Relaxed structures: TiAl(101) on Al2O3(100) (β-gallia structure)

The metal film is strained to fit the substrate, and the learned potential PET-MAD placed it. DFT then relaxed the substrate's upper half and the film's two nearest planes, with the rest of the film rigid.

The substrate's slab alone (40 Al and 60 O atoms), relaxed in r2SCAN+rVV10:
100
Lattice="0 5.6114 0 -14.5241 0 0 0 0 30.0378" pbc="T T F"
O -11.619 0.238 5.529
O -8.714 0.238 5.529
O -5.81 0.238 5.529
O -2.905 0.238 5.529
O 0 0.238 5.529
O -11.619 2.686 5.5
O -8.714 2.686 5.5
O -5.81 2.686 5.5
O -2.905 2.686 5.5
O 0 2.686 5.5
Al -13.072 1.467 5.748
Al -10.167 1.467 5.748
Al -7.262 1.467 5.748
Al -4.357 1.467 5.748
Al -1.452 1.467 5.748
Al -11.62 4.261 6.349
Al -8.715 4.261 6.349
Al -5.81 4.261 6.349
Al -2.905 4.261 6.349
Al 0 4.261 6.349
O -13.072 4.24 7.364
O -10.167 4.24 7.364
O -7.262 4.24 7.364
O -4.357 4.24 7.364
O -1.453 4.24 7.364
O -13.072 1.496 7.562
O -10.167 1.496 7.562
O -7.262 1.496 7.562
O -4.357 1.496 7.562
O -1.453 1.496 7.562
Al -11.62 1.459 8.522
Al -8.715 1.459 8.522
Al -5.81 1.459 8.522
Al -2.905 1.459 8.522
Al 0 1.459 8.522
Al -13.072 4.338 9.262
Al -10.167 4.338 9.262
Al -7.262 4.338 9.262
Al -4.357 4.338 9.262
Al -1.452 4.338 9.262
O -11.619 5.516 9.298
O -8.714 5.516 9.298
O -5.81 5.516 9.298
O -2.905 5.516 9.298
O 0 5.516 9.298
O -11.619 2.982 9.437
O -8.714 2.982 9.437
O -5.81 2.982 9.437
O -2.905 2.982 9.437
O 0 2.982 9.437
O -13.072 4.164 11.191
O -10.167 4.164 11.191
O -7.262 4.164 11.191
O -4.357 4.164 11.191
O -1.453 4.164 11.191
O -13.072 1.654 11.305
O -10.167 1.654 11.305
O -7.263 1.654 11.305
O -4.358 1.654 11.305
O -1.453 1.654 11.305
Al -11.62 2.824 11.384
Al -8.715 2.824 11.384
Al -5.81 2.824 11.384
Al -2.905 2.824 11.384
Al -0.001 2.824 11.384
Al -13.071 0.095 12.082
Al -10.166 0.095 12.082
Al -7.262 0.095 12.082
Al -4.357 0.095 12.082
Al -1.452 0.095 12.082
O -11.619 0.058 13.048
O -8.714 0.058 13.048
O -5.809 0.058 13.048
O -2.905 0.058 13.048
O 0 0.058 13.048
O -11.62 2.916 13.268
O -8.715 2.916 13.268
O -5.81 2.916 13.268
O -2.905 2.916 13.268
O -0.001 2.916 13.268
Al -13.072 2.897 14.28
Al -10.167 2.897 14.28
Al -7.263 2.897 14.28
Al -4.358 2.897 14.28
Al -1.453 2.897 14.28
Al -11.62 0.082 14.865
Al -8.715 0.082 14.865
Al -5.81 0.082 14.865
Al -2.905 0.082 14.865
Al 0 0.082 14.865
O -13.072 1.308 15.093
O -10.167 1.308 15.093
O -7.262 1.308 15.093
O -4.357 1.308 15.093
O -1.453 1.308 15.093
O -13.072 4.475 15.118
O -10.167 4.475 15.118
O -7.262 4.475 15.118
O -4.357 4.475 15.118
O -1.453 4.475 15.118

The strained film alone (24 Al and 24 Ti atoms), relaxed in r2SCAN+rVV10:
48
Lattice="0 5.6114 0 -14.5241 0 0 0 0 30.0378" pbc="T T F"
Al -10.966 2.79 17.307
Al -6.125 2.79 17.307
Al -1.284 2.79 17.307
Al -10.966 5.596 17.307
Al -6.125 5.596 17.307
Al -1.284 5.596 17.307
Ti -13.376 1.387 17.439
Ti -8.534 1.387 17.439
Ti -3.693 1.387 17.439
Ti -13.376 4.193 17.439
Ti -8.534 4.193 17.439
Ti -3.693 4.193 17.439
Ti -10.09 1.387 19.697
Ti -5.249 1.387 19.697
Ti -0.408 1.387 19.697
Al -12.509 2.79 19.678
Al -7.668 2.79 19.678
Al -2.827 2.79 19.678
Ti -10.09 4.193 19.697
Ti -5.249 4.193 19.697
Ti -0.408 4.193 19.697
Al -12.509 5.596 19.678
Al -7.668 5.596 19.678
Al -2.827 5.596 19.678
Ti -11.684 1.387 22
Ti -6.843 1.387 22
Ti -2.001 1.387 22
Al -14.105 2.79 22
Al -9.263 2.79 22
Al -4.422 2.79 22
Ti -11.684 4.193 22
Ti -6.843 4.193 22
Ti -2.001 4.193 22
Al -14.105 5.596 22
Al -9.263 5.596 22
Al -4.422 5.596 22
Ti -13.251 1.387 24.308
Ti -8.409 1.387 24.308
Ti -3.568 1.387 24.308
Al -10.83 2.79 24.308
Al -5.989 2.79 24.308
Al -1.147 2.79 24.308
Ti -13.251 4.193 24.308
Ti -8.409 4.193 24.308
Ti -3.568 4.193 24.308
Al -10.83 5.596 24.308
Al -5.989 5.596 24.308
Al -1.147 5.596 24.308
